Tetragonal Al2Te4Se from first principles

Al2Te4Se was built from Al2Se5 (I4/m; itself a constructed crystal) by replacing 80% of the Se by Te in an ordered pattern.

Our DFT code relaxed the cell in r2SCAN, with our DFT code's soft PAW datasets, plane waves to 500 eV, Gaussian smearing of 0.02 eV. That geometry also served for the hybrid HSE06 (PySCF). A copy was also relaxed with PBEsol (VASP).

Computing times, on virtual CPUs of a shared AMD EPYC server
Method | k-points | One run
r2SCAN (our DFT code) | 5×5×5 | 38 s on 1 CPU
PBEsol (VASP) | 5×5×5 | not given
TASK (GPAW) | 5×5×5 | not given
r2SCANh (VASP) | 3×3×3 | not given
HSE06 (PySCF) | 3×3×3 | not given
One run is the wall time to compute the 7-atom cell from scratch, at fixed geometry with those k-points, plus any analysis of its bands, orbitals and charges, which differs between methods.

The HSE06 k-mesh misses a band edge, which was reached by a step of 0.20 eV along the r2SCAN bands. Spin-orbit coupling is left out of the properties listed below, though the crystal holds Te.

The crystal is tetragonal (I4/m). Its primitive cell in POSCAR format:
Al2Te4Se
1.0
-3.9914 3.4712 -3.9914
3.9914 3.4712 3.9914
3.9914 -3.4712 -3.9914
Al Se Te
2 1 4
Direct
0.75 0.25 0.5
0.25 0.75 0.5
0 0 0
0.3166 0.1712 0.4878
0.6834 0.8288 0.5122
0.1712 0.6834 0.8546
0.8288 0.3166 0.1454

Al has 4 Te at 2.65 Å.

Property | r2SCAN | HSE06 | PBEsol
Band gap (eV) | 1.27 | 1.55 | 1.03
Formation energy (eV/atom) | −0.356 | n/a | −0.266
Volume per atom (Å³) | 31.60 | n/a | 29.10
Mean static permittivity | 26.0 | n/a | n/a
Bulk modulus (GPa) | n/a | n/a | 24
Harmonic-mean electron mass (m_e) | 0.475 | n/a | 0.379

In r2SCAN the gap is indirect; the valence edge is mainly Te p; the conduction edge is mainly Se p, Te p and Al p. The cohesive energies that follow leave out zero-point motion and spin-orbit coupling. Auxiliary-field quantum Monte Carlo (AFQMC, in our DFT code with VASP) gives a cohesive energy of 3.08 ± 0.07 eV/atom at the r2SCAN geometry, while PBEsol gives 3.39, r2SCAN gives 3.04, Hartree-Fock gives 1.33 and the RPA on Hartree-Fock's orbitals gives 2.68.

At 0 K, r2SCAN finds no imaginary vibration at the zone centre. Its r2SCAN energy of mixing from Al2Se5 and Al2Te5 in the I4/m structure is +98 meV/atom.